Relaxed structures from a DFT study of interstitial C at the coincidence interface of C54 TiSi2(001) with Ti-terminated TiN(111)

They can include metastable forms and reference structures, such as a clean host or a free molecule. Learned potentials proposed many of the starting structures, and made any amorphous part.

A periodic cell (CN57Si84Ti118), relaxed in r2SCAN with the first 59 atoms held:
260
Lattice="11.873 4.1324 0 2.3153 12.3972 0 -0.4881 -0.3071 22.7451" pbc="T T T"
N 1.489 0.721 18.71
N 5.993 2.881 18.668
N 3.136 3.07 18.7
N 7.623 5.269 18.695
N 4.684 5.479 18.718
N 9.222 7.666 18.739
N 3.45 8.088 18.72
N 10.833 10.036 18.676
N 7.937 10.29 18.726
N 2.166 10.709 18.737
N 12.441 12.46 18.709
N 9.554 12.662 18.678
N 6.671 12.865 18.701
N 11.152 15.067 18.676
N 10.489 5.062 18.759
N 1.853 5.725 18.753
N 12.097 7.457 18.769
N 6.315 7.886 18.763
N 5.061 10.464 18.775
Ti 6.109 4.567 19.762
Ti 10.93 11.698 19.77
Ti 0.026 -0.016 19.913
Ti 4.564 2.109 19.883
Ti 1.655 2.391 19.912
Ti 8.968 4.285 19.94
Ti 7.717 6.919 19.888
Ti 4.81 7.104 19.927
Ti 12.232 9.164 19.925
Ti 9.324 9.356 19.869
Ti 3.497 9.743 19.923
Ti 8.077 11.992 19.931
Ti 5.141 12.143 19.874
Ti 12.467 14.15 19.894
Ti 9.672 14.332 19.906
Ti 3.227 4.673 19.955
Ti 10.572 6.721 20.025
Ti 1.941 7.447 19.95
Ti 6.492 9.552 20.028
Si 1.203 1.204 22.134
Si 3.486 2.709 22.093
Si 8.522 5.519 22.101
Si 6.182 6.657 22.086
Si 1.659 9.376 22.079
Si 10.833 9.557 22.088
Si 8.543 10.79 22.101
Si 3.856 11.013 22.117
Si 8.488 13.602 22.071
Si 10.798 15.091 22.109
Si 3.765 5.577 22.229
Si 1.316 6.602 22.236
Ti 6.071 3.892 22.257
Ti 1.279 3.96 22.319
Ti 10.782 3.991 22.339
Ti 3.899 8.213 22.34
Ti 8.494 8.15 22.325
Ti 6.212 12.269 22.303
Ti 10.915 12.4 22.256
Si 10.831 6.714 22.496
Si 6.184 9.599 22.482
Ti 5.444 2.301 1.522
Ti 12.579 14.696 1.522
Si 3.102 3.714 1.624
Si 7.882 3.704 1.585
Si 5.39 5.042 1.604
Ti 7.827 6.428 1.62
Si 3.058 9.152 1.628
Ti 10.206 10.563 1.599
Si 3.086 11.944 1.617
Si 7.866 11.915 1.646
Si 12.63 11.954 1.589
Si 5.372 13.315 1.591
Si 10.136 13.305 1.577
Ti 0.732 2.277 1.715
Si 10.155 5.08 1.684
Ti 3.073 6.425 1.674
Si 5.502 7.811 1.697
Si 10.199 7.827 1.72
Si 7.831 9.164 1.715
Si 12.523 9.17 1.684
Ti 5.415 10.586 1.696
Ti 3.093 2.311 3.747
Si 5.518 3.688 3.736
Si 10.257 3.694 3.748
Si 10.25 11.989 3.734
Si 7.762 13.332 3.721
Si 12.515 13.343 3.715
Ti 10.171 14.712 3.739
Si 0.681 0.892 3.807
Si 0.75 3.712 3.795
Si 3.066 5.042 3.785
Si 7.798 5.03 3.786
Ti 5.477 6.41 3.787
Ti 10.214 6.438 3.827
Si 3.128 7.827 3.76
Si 7.875 7.813 3.814
Si 5.442 9.179 3.794
Si 10.184 9.209 3.79
Ti 3.066 10.576 3.763
Ti 7.838 10.583 3.797
Ti 12.59 10.601 3.768
Si 5.48 11.996 3.783
Ti 1.899 8.563 5.828
Si 4.369 1.705 5.855
Si 1.899 2.999 5.899
Si 6.654 3.036 5.916
Ti 4.307 4.416 5.914
Ti 9.071 4.418 5.928
Si 1.948 5.802 5.887
Si 11.483 5.809 5.945
Si 4.25 7.141 5.872
Ti 6.654 8.516 5.928
Ti 11.416 8.545 5.901
Si 4.301 9.945 5.868
Si 9.063 9.907 5.907
Si 6.622 11.285 5.892
Si 11.361 11.289 5.879
Ti 4.274 12.691 5.91
Ti 9.025 12.689 5.852
Si 11.433 14.093 5.878
Si 13.735 15.47 5.893
Si 6.73 5.786 5.956
Si 8.993 7.132 5.964
Ti 4.342 8.551 7.944
Si 1.88 9.961 7.916
Ti 1.942 4.402 7.997
Si 1.875 7.204 7.967
Si 11.373 7.19 8.039
Si 11.467 9.949 8.017
Si 6.747 9.956 8.018
Si 4.309 11.313 8.007
Si 9.062 11.296 7.963
Ti 6.642 12.72 7.962
Ti 11.413 12.7 8.034
Si 9.092 14.046 7.997
Si 1.994 1.687 8.075
Si 4.275 3.047 8.06
Ti 11.475 4.435 8.113
Si 9.108 5.804 8.114
Si 4.308 5.85 8.069
Si 6.627 7.16 8.123
Ti 9.059 8.562 8.11
Si 11.34 15.426 8.079
Ti 6.65 4.418 8.165
Si 3.23 9.535 9.831
Si 7.915 12.062 9.927
Ti 0.645 2.42 10.127
Ti 5.62 2.389 10.1
Si 0.864 5.175 10.056
Ti 3.067 6.768 10.121
Ti 10.236 10.615 10.125
Ti 5.57 10.704 10.097
Ti 12.719 14.809 10.123
Ti 7.867 6.406 10.193
Si 3.036 3.534 10.299
Si 7.934 3.673 10.312
Si 10.257 7.993 10.343
Si 5.486 8.065 10.258
Si 7.865 9.29 10.337
Si 3.356 12.03 10.3
Si 12.452 12.039 10.284
Si 10.266 13.274 10.297
Si 5.68 13.374 10.321
Si 10.266 5.111 10.359
Si 5.118 5.221 10.365
C 2.006 8.856 11.061
Ti 3.511 9.74 12.419
Ti 8.052 11.901 12.402
Ti 4.455 2.14 12.521
Ti 9.025 4.315 12.528
Ti 6.199 4.505 12.53
Ti 3.275 4.789 12.511
Ti 10.587 6.666 12.495
Ti 4.859 7.053 12.517
Ti 12.119 9.066 12.454
Ti 6.412 9.474 12.505
Ti 5.126 12.128 12.526
Ti 9.703 14.372 12.487
Ti -0.073 0 12.557
Ti 1.649 2.378 12.566
Ti 1.938 7.364 12.62
Ti 9.319 9.291 12.556
Ti 10.921 11.722 12.583
Ti 12.591 14.014 12.637
Ti 7.723 6.934 12.699
N 2.988 1.401 13.723
N 0.118 1.646 13.724
N 7.519 3.585 13.748
N 4.618 3.811 13.688
N 1.722 4.048 13.67
N 6.219 6.175 13.742
N 3.337 6.418 13.749
N 10.699 8.352 13.73
N 4.926 8.782 13.695
N 12.31 10.739 13.71
N 9.418 10.98 13.701
N 6.548 11.183 13.667
N 3.652 11.408 13.711
N 11.039 13.382 13.746
N 8.172 13.586 13.663
N 9.111 5.983 13.76
N 7.819 8.609 13.756
N 2.095 9.016 13.812
N 12.68 15.741 13.751
Ti 1.491 0.694 14.943
Ti 5.978 2.864 14.91
Ti 3.099 3.081 14.938
Ti 4.73 5.467 14.944
Ti 1.823 5.674 14.94
Ti 12.099 7.434 14.933
Ti 10.826 10.047 14.93
Ti 7.924 10.257 14.935
Ti 5.054 10.465 14.912
Ti 9.54 12.654 14.913
Ti 6.674 12.858 14.904
Ti 10.481 5.048 14.96
Ti 7.602 5.25 14.969
Ti 9.219 7.665 14.982
Ti 6.329 7.863 14.974
Ti 3.463 8.071 14.962
Ti 2.198 10.699 14.971
Ti 12.424 12.416 14.976
Ti 11.18 15.038 14.954
N -0.007 -0.023 16.235
N 4.483 2.136 16.192
N 1.604 2.368 16.221
N 8.996 4.325 16.229
N 6.097 4.532 16.211
N 3.21 4.753 16.214
N 10.607 6.712 16.236
N 7.722 6.932 16.243
N 4.829 7.144 16.236
N 1.953 7.359 16.229
N 12.208 9.102 16.221
N 9.317 9.318 16.227
N 6.437 9.538 16.229
N 3.575 9.753 16.233
N 10.926 11.707 16.213
N 8.046 11.931 16.204
N 5.182 12.138 16.206
N 12.566 14.111 16.23
N 9.669 14.318 16.199
Ti 2.983 1.422 17.485
Ti 0.115 1.653 17.523
Ti 7.49 3.602 17.465
Ti 4.591 3.819 17.469
Ti 1.722 4.038 17.517
Ti 9.105 5.993 17.523
Ti 6.205 6.216 17.489
Ti 3.337 6.417 17.512
Ti 10.723 8.381 17.509
Ti 7.814 8.598 17.53
Ti 4.951 8.827 17.533
Ti 2.056 9.037 17.503
Ti 12.332 10.772 17.486
Ti 9.435 10.979 17.461
Ti 6.559 11.202 17.507
Ti 3.684 11.43 17.499
Ti 11.057 13.389 17.473
Ti 8.182 13.599 17.471
Ti 12.683 15.786 17.52

A periodic cell (CN57Si84Ti118), relaxed in r2SCAN with the first 59 atoms held:
260
Lattice="11.873 4.1324 0 2.3153 12.3972 0 -0.4881 -0.3071 22.7451" pbc="T T T"
N 1.489 0.721 18.71
N 5.993 2.881 18.668
N 3.136 3.07 18.7
N 7.623 5.269 18.695
N 4.684 5.479 18.718
N 9.222 7.666 18.739
N 3.45 8.088 18.72
N 10.833 10.036 18.676
N 7.937 10.29 18.726
N 2.166 10.709 18.737
N 12.441 12.46 18.709
N 9.554 12.662 18.678
N 6.671 12.865 18.701
N 11.152 15.067 18.676
N 10.489 5.062 18.759
N 1.853 5.725 18.753
N 12.097 7.457 18.769
N 6.315 7.886 18.763
N 5.061 10.464 18.775
Ti 6.109 4.567 19.762
Ti 10.93 11.698 19.77
Ti 0.026 -0.016 19.913
Ti 4.564 2.109 19.883
Ti 1.655 2.391 19.912
Ti 8.968 4.285 19.94
Ti 7.717 6.919 19.888
Ti 4.81 7.104 19.927
Ti 12.232 9.164 19.925
Ti 9.324 9.356 19.869
Ti 3.497 9.743 19.923
Ti 8.077 11.992 19.931
Ti 5.141 12.143 19.874
Ti 12.467 14.15 19.894
Ti 9.672 14.332 19.906
Ti 3.227 4.673 19.955
Ti 10.572 6.721 20.025
Ti 1.941 7.447 19.95
Ti 6.492 9.552 20.028
Si 1.203 1.204 22.134
Si 3.486 2.709 22.093
Si 8.522 5.519 22.101
Si 6.182 6.657 22.086
Si 1.659 9.376 22.079
Si 10.833 9.557 22.088
Si 8.543 10.79 22.101
Si 3.856 11.013 22.117
Si 8.488 13.602 22.071
Si 10.798 15.091 22.109
Si 3.765 5.577 22.229
Si 1.316 6.602 22.236
Ti 6.071 3.892 22.257
Ti 1.279 3.96 22.319
Ti 10.782 3.991 22.339
Ti 3.899 8.213 22.34
Ti 8.494 8.15 22.325
Ti 6.212 12.269 22.303
Ti 10.915 12.4 22.256
Si 10.831 6.714 22.496
Si 6.184 9.599 22.482
Ti 5.416 2.283 1.523
Ti 12.55 14.675 1.528
Si 3.074 3.696 1.629
Si 7.852 3.686 1.59
Si 5.362 5.027 1.603
Ti 7.797 6.409 1.615
Si 3.028 9.127 1.63
Ti 10.175 10.542 1.596
Si 3.056 11.919 1.623
Si 12.602 11.935 1.595
Si 5.345 13.293 1.587
Si 10.106 13.284 1.571
Ti 0.705 2.253 1.715
Si 10.123 5.058 1.675
Ti 3.044 6.407 1.681
Si 5.472 7.791 1.71
Si 10.17 7.803 1.719
Si 7.803 9.141 1.713
Si 12.492 9.15 1.672
Ti 5.386 10.563 1.697
Si 7.837 11.895 1.652
Ti 3.025 2.285 3.747
Si 5.446 3.668 3.738
Si 10.173 11.966 3.729
Si 7.685 13.309 3.722
Si 12.451 13.315 3.725
Ti 10.099 14.686 3.736
Si 0.615 0.864 3.805
Si 0.679 3.687 3.786
Si 10.193 3.669 3.751
Si 2.994 5.021 3.788
Si 7.718 5.009 3.776
Ti 5.394 6.393 3.802
Ti 10.14 6.412 3.819
Si 3.048 7.807 3.79
Si 7.793 7.787 3.809
Si 5.363 9.155 3.801
Si 10.108 9.188 3.781
Ti 2.998 10.549 3.768
Ti 7.76 10.559 3.798
Ti 12.515 10.576 3.765
Si 5.406 11.974 3.788
Ti 8.935 12.65 5.848
Si 4.279 1.662 5.868
Si 1.81 2.962 5.883
Si 6.564 2.994 5.906
Ti 4.221 4.377 5.917
Ti 8.978 4.392 5.913
Si 1.855 5.772 5.883
Si 11.389 5.771 5.928
Si 4.161 7.128 5.917
Si 8.905 7.11 5.945
Ti 1.803 8.528 5.878
Ti 6.568 8.492 5.925
Ti 11.326 8.508 5.881
Si 4.212 9.896 5.905
Si 8.973 9.873 5.901
Si 6.522 11.245 5.894
Si 11.277 11.271 5.869
Ti 4.177 12.637 5.92
Si 11.338 14.05 5.88
Si 13.637 15.404 5.895
Si 6.636 5.763 5.958
Ti 1.847 4.363 7.977
Si 1.748 7.122 7.993
Si 11.255 7.166 8.026
Ti 4.15 8.543 8.05
Si 1.818 9.933 7.988
Si 6.593 9.917 8.018
Si 11.309 9.913 7.967
Si 4.125 11.227 8.048
Si 8.935 11.258 7.957
Ti 6.499 12.671 7.98
Si 8.952 13.998 7.991
Si 11.173 15.389 8.019
Si 1.872 1.655 8.052
Si 4.161 2.995 8.075
Ti 6.528 4.387 8.145
Ti 11.315 4.408 8.061
Si 4.205 5.8 8.066
Si 8.962 5.785 8.101
Si 6.476 7.147 8.113
Ti 8.923 8.523 8.094
Ti 11.294 12.653 8.05
Si 12.466 9.162 9.946
Si 7.796 12.013 9.931
Ti 0.538 2.336 10.116
Ti 5.531 2.337 10.103
Ti 2.891 6.434 10.123
Ti 10.141 10.572 10.101
Ti 5.477 10.693 10.112
Ti 12.466 14.869 10.074
Ti 7.719 6.422 10.188
Si 5.378 8.044 10.248
Si 2.835 9.049 10.193
Si 3.227 12.089 10.17
Si 2.87 3.599 10.306
Si 7.765 3.743 10.326
Si 10.124 5.14 10.309
Si 10.114 7.935 10.328
Si 7.795 9.273 10.328
Si 10.096 13.173 10.317
Si 5.554 13.412 10.347
Si 5.116 5.196 10.367
Si 12.413 12.063 10.364
C 2.347 10.62 11.155
Ti 12.175 9.08 12.403
Ti 8.101 11.919 12.403
Ti -0.062 -0.055 12.527
Ti 4.464 2.135 12.543
Ti 1.66 2.361 12.543
Ti 9.001 4.324 12.516
Ti 6.196 4.511 12.545
Ti 3.303 4.776 12.519
Ti 10.599 6.658 12.492
Ti 4.872 7.056 12.509
Ti 6.428 9.473 12.509
Ti 9.717 14.389 12.478
Ti 1.985 7.375 12.559
Ti 9.336 9.294 12.553
Ti 3.612 9.766 12.604
Ti 10.953 11.74 12.555
Ti 5.178 12.132 12.555
Ti 12.633 14.085 12.612
Ti 7.745 6.933 12.707
N 2.995 1.405 13.741
N 0.132 1.639 13.713
N 4.631 3.807 13.707
N 1.738 4.043 13.66
N 3.352 6.419 13.739
N 10.729 8.36 13.704
N 4.986 8.757 13.743
N 12.345 10.757 13.674
N 9.447 10.983 13.693
N 6.583 11.187 13.677
N 3.683 11.426 13.745
N 11.065 13.389 13.716
N 8.193 13.59 13.669
N 7.527 3.59 13.754
N 9.13 5.979 13.759
N 6.236 6.183 13.753
N 7.84 8.61 13.76
N 2.118 9.025 13.752
N 12.691 15.759 13.755
Ti 5.994 2.864 14.916
Ti 3.11 3.08 14.94
Ti 4.739 5.471 14.946
Ti 1.837 5.681 14.917
Ti 12.11 7.443 14.917
Ti 10.853 10.05 14.907
Ti 7.951 10.263 14.931
Ti 9.564 12.659 14.904
Ti 6.692 12.86 14.914
Ti 11.191 15.037 14.949
Ti 1.5 0.692 14.95
Ti 10.493 5.051 14.955
Ti 7.62 5.252 14.974
Ti 9.241 7.666 14.977
Ti 6.344 7.87 14.985
Ti 3.466 8.076 14.963
Ti 5.09 10.469 14.953
Ti 2.214 10.689 14.988
Ti 12.464 12.43 14.953
N 0 -0.021 16.238
N 4.491 2.139 16.197
N 1.609 2.371 16.218
N 9.004 4.326 16.228
N 6.104 4.535 16.212
N 3.217 4.756 16.211
N 10.619 6.712 16.231
N 7.738 6.931 16.246
N 4.839 7.143 16.238
N 1.96 7.36 16.222
N 12.22 9.104 16.209
N 9.338 9.323 16.219
N 6.458 9.536 16.241
N 3.585 9.752 16.245
N 10.944 11.71 16.196
N 8.063 11.933 16.202
N 5.193 12.145 16.218
N 12.572 14.11 16.228
N 9.683 14.319 16.198
Ti 2.987 1.423 17.488
Ti 0.118 1.656 17.523
Ti 7.494 3.603 17.464
Ti 4.595 3.82 17.472
Ti 1.724 4.041 17.513
Ti 9.111 5.994 17.524
Ti 6.212 6.214 17.493
Ti 3.339 6.418 17.509
Ti 10.729 8.383 17.503
Ti 7.822 8.599 17.53
Ti 4.955 8.826 17.537
Ti 2.059 9.037 17.505
Ti 12.336 10.773 17.476
Ti 9.443 10.981 17.46
Ti 6.566 11.203 17.51
Ti 3.687 11.432 17.506
Ti 11.063 13.389 17.468
Ti 8.189 13.6 17.47
Ti 12.687 15.787 17.516

A periodic cell (CN57Si84Ti118), relaxed in r2SCAN with the first 59 atoms held:
260
Lattice="11.873 4.1324 0 2.3153 12.3972 0 -0.4881 -0.3071 22.7451" pbc="T T T"
N 1.489 0.721 18.71
N 5.993 2.881 18.668
N 3.136 3.07 18.7
N 7.623 5.269 18.695
N 4.684 5.479 18.718
N 9.222 7.666 18.739
N 3.45 8.088 18.72
N 10.833 10.036 18.676
N 7.937 10.29 18.726
N 2.166 10.709 18.737
N 12.441 12.46 18.709
N 9.554 12.662 18.678
N 6.671 12.865 18.701
N 11.152 15.067 18.676
N 10.489 5.062 18.759
N 1.853 5.725 18.753
N 12.097 7.457 18.769
N 6.315 7.886 18.763
N 5.061 10.464 18.775
Ti 6.109 4.567 19.762
Ti 10.93 11.698 19.77
Ti 0.026 -0.016 19.913
Ti 4.564 2.109 19.883
Ti 1.655 2.391 19.912
Ti 8.968 4.285 19.94
Ti 7.717 6.919 19.888
Ti 4.81 7.104 19.927
Ti 12.232 9.164 19.925
Ti 9.324 9.356 19.869
Ti 3.497 9.743 19.923
Ti 8.077 11.992 19.931
Ti 5.141 12.143 19.874
Ti 12.467 14.15 19.894
Ti 9.672 14.332 19.906
Ti 3.227 4.673 19.955
Ti 10.572 6.721 20.025
Ti 1.941 7.447 19.95
Ti 6.492 9.552 20.028
Si 1.203 1.204 22.134
Si 3.486 2.709 22.093
Si 8.522 5.519 22.101
Si 6.182 6.657 22.086
Si 1.659 9.376 22.079
Si 10.833 9.557 22.088
Si 8.543 10.79 22.101
Si 3.856 11.013 22.117
Si 8.488 13.602 22.071
Si 10.798 15.091 22.109
Si 3.765 5.577 22.229
Si 1.316 6.602 22.236
Ti 6.071 3.892 22.257
Ti 1.279 3.96 22.319
Ti 10.782 3.991 22.339
Ti 3.899 8.213 22.34
Ti 8.494 8.15 22.325
Ti 6.212 12.269 22.303
Ti 10.915 12.4 22.256
Si 10.831 6.714 22.496
Si 6.184 9.599 22.482
Ti 5.44 2.281 1.519
Ti 12.575 14.674 1.527
Si 3.098 3.693 1.624
Si 7.88 3.684 1.583
Si 5.389 5.025 1.605
Ti 7.823 6.407 1.616
Si 3.054 9.13 1.637
Ti 10.202 10.539 1.595
Si 3.082 11.919 1.62
Si 7.863 11.894 1.643
Si 12.626 11.935 1.589
Si 5.369 13.295 1.596
Si 10.133 13.284 1.575
Ti 0.728 2.251 1.716
Si 10.15 5.052 1.688
Ti 3.069 6.408 1.681
Si 5.501 7.794 1.698
Si 10.19 7.798 1.72
Si 7.826 9.143 1.714
Si 12.521 9.143 1.681
Ti 5.412 10.566 1.701
Si 5.522 3.664 3.729
Si 10.259 11.96 3.717
Si 7.764 13.307 3.716
Si 12.532 13.309 3.727
Ti 10.183 14.685 3.735
Si 0.696 0.861 3.821
Ti 3.104 2.284 3.753
Si 0.763 3.678 3.794
Si 10.283 3.661 3.76
Si 3.075 5.016 3.788
Si 7.806 5.002 3.779
Ti 5.476 6.389 3.789
Ti 10.227 6.402 3.829
Si 3.126 7.807 3.786
Si 7.877 7.783 3.806
Si 5.439 9.153 3.802
Si 10.197 9.179 3.78
Ti 3.077 10.55 3.776
Ti 7.841 10.558 3.794
Ti 12.6 10.567 3.757
Si 5.481 11.972 3.795
Si 11.368 11.241 5.847
Ti 9.03 12.641 5.824
Si 4.374 1.655 5.869
Si 1.898 2.943 5.903
Si 6.66 2.997 5.898
Ti 4.312 4.359 5.911
Ti 9.075 4.378 5.921
Si 6.726 5.749 5.941
Si 1.945 5.751 5.883
Si 4.258 7.104 5.898
Si 9 7.09 5.947
Ti 1.897 8.524 5.885
Ti 6.661 8.479 5.922
Ti 11.411 8.486 5.892
Si 4.311 9.897 5.901
Si 9.065 9.851 5.891
Si 6.617 11.245 5.898
Ti 4.276 12.631 5.939
Si 11.442 14.06 5.868
Si 13.734 15.396 5.935
Si 11.491 5.745 5.958
Si 9.083 11.246 7.927
Ti 1.959 4.346 8.001
Si 1.896 7.116 7.977
Si 11.379 7.155 8.045
Ti 4.318 8.499 8.009
Si 6.74 9.905 8.008
Si 11.447 9.906 7.976
Ti 11.476 12.63 7.974
Ti 6.674 12.674 7.99
Si 9.114 14.002 7.952
Si 2.009 1.617 8.101
Si 4.303 2.994 8.088
Ti 6.675 4.378 8.128
Si 4.33 5.774 8.053
Si 9.111 5.774 8.095
Si 6.621 7.107 8.102
Ti 9.049 8.502 8.081
Si 2.004 9.891 8.053
Si 4.288 11.223 8.066
Si 11.393 15.402 8.062
Ti 11.489 4.37 8.16
Si 7.914 11.863 9.922
Si 12.591 9.166 9.987
Si 10.485 13.527 10.028
Ti 5.66 2.214 10.105
Ti 0.642 2.339 10.133
Ti 3.002 6.403 10.098
Ti 5.598 10.635 10.124
Ti 10.233 10.671 10.102
Ti 7.866 6.355 10.179
Si 5.539 7.992 10.239
Si 3.093 9.053 10.159
Ti 12.721 14.867 10.154
Si 3.018 3.564 10.305
Si 7.889 3.666 10.303
Si 5.225 5.175 10.347
Si 10.234 7.976 10.336
Si 7.901 9.247 10.323
Si 3.386 11.887 10.349
Si 12.571 12.048 10.31
Si 5.637 13.361 10.319
Si 10.237 5.117 10.368
C 9.309 12.566 11.066
Ti 12.137 9.09 12.419
Ti -0.085 0.021 12.548
Ti 4.433 2.16 12.541
Ti 8.999 4.332 12.529
Ti 6.196 4.495 12.549
Ti 3.283 4.792 12.519
Ti 10.582 6.678 12.501
Ti 4.85 7.076 12.49
Ti 1.96 7.407 12.511
Ti 6.429 9.486 12.516
Ti 3.563 9.855 12.476
Ti 10.885 11.756 12.531
Ti 8.033 11.913 12.53
Ti 5.137 12.144 12.536
Ti 9.671 14.326 12.45
Ti 1.648 2.383 12.57
Ti 9.325 9.279 12.579
Ti 12.539 14.081 12.644
Ti 7.717 6.945 12.685
N 2.976 1.409 13.744
N 0.113 1.66 13.733
N 7.508 3.578 13.747
N 4.619 3.822 13.701
N 1.721 4.065 13.662
N 6.213 6.187 13.734
N 3.331 6.441 13.717
N 10.713 8.364 13.727
N 4.929 8.797 13.687
N 2.096 9.044 13.699
N 12.323 10.768 13.651
N 9.422 10.981 13.721
N 6.521 11.18 13.714
N 3.647 11.452 13.74
N 11.021 13.385 13.724
N 8.153 13.595 13.707
N 9.105 5.991 13.759
N 7.819 8.611 13.769
N 12.665 15.77 13.754
Ti 5.974 2.873 14.924
Ti 3.1 3.097 14.944
Ti 4.722 5.482 14.939
Ti 1.825 5.698 14.906
Ti 12.097 7.454 14.931
Ti 3.437 8.097 14.93
Ti 10.841 10.056 14.919
Ti 5.052 10.471 14.934
Ti 12.448 12.436 14.936
Ti 9.55 12.656 14.934
Ti 6.649 12.863 14.943
Ti 1.48 0.7 14.952
Ti 10.475 5.052 14.964
Ti 7.597 5.262 14.966
Ti 9.218 7.667 14.982
Ti 6.318 7.873 14.97
Ti 7.924 10.255 14.958
Ti 2.182 10.694 14.957
Ti 11.164 15.048 14.953
N -0.014 -0.018 16.238
N 4.479 2.144 16.201
N 1.6 2.377 16.225
N 8.99 4.33 16.226
N 6.091 4.541 16.208
N 3.206 4.767 16.209
N 10.608 6.717 16.236
N 7.717 6.938 16.241
N 4.82 7.154 16.226
N 1.952 7.371 16.21
N 12.213 9.113 16.21
N 9.328 9.324 16.224
N 6.433 9.537 16.238
N 3.563 9.756 16.23
N 10.936 11.715 16.202
N 8.044 11.933 16.215
N 5.173 12.144 16.224
N 12.561 14.113 16.222
N 9.668 14.322 16.206
Ti 2.981 1.427 17.491
Ti 0.112 1.659 17.529
Ti 7.49 3.604 17.465
Ti 4.588 3.823 17.469
Ti 1.72 4.047 17.513
Ti 9.104 5.995 17.523
Ti 6.204 6.217 17.488
Ti 3.335 6.423 17.503
Ti 10.724 8.385 17.507
Ti 7.814 8.599 17.53
Ti 4.947 8.826 17.532
Ti 2.054 9.039 17.498
Ti 12.332 10.779 17.47
Ti 9.437 10.98 17.467
Ti 6.557 11.202 17.517
Ti 3.68 11.433 17.498
Ti 11.06 13.391 17.47
Ti 8.182 13.602 17.477
Ti 12.683 15.786 17.517
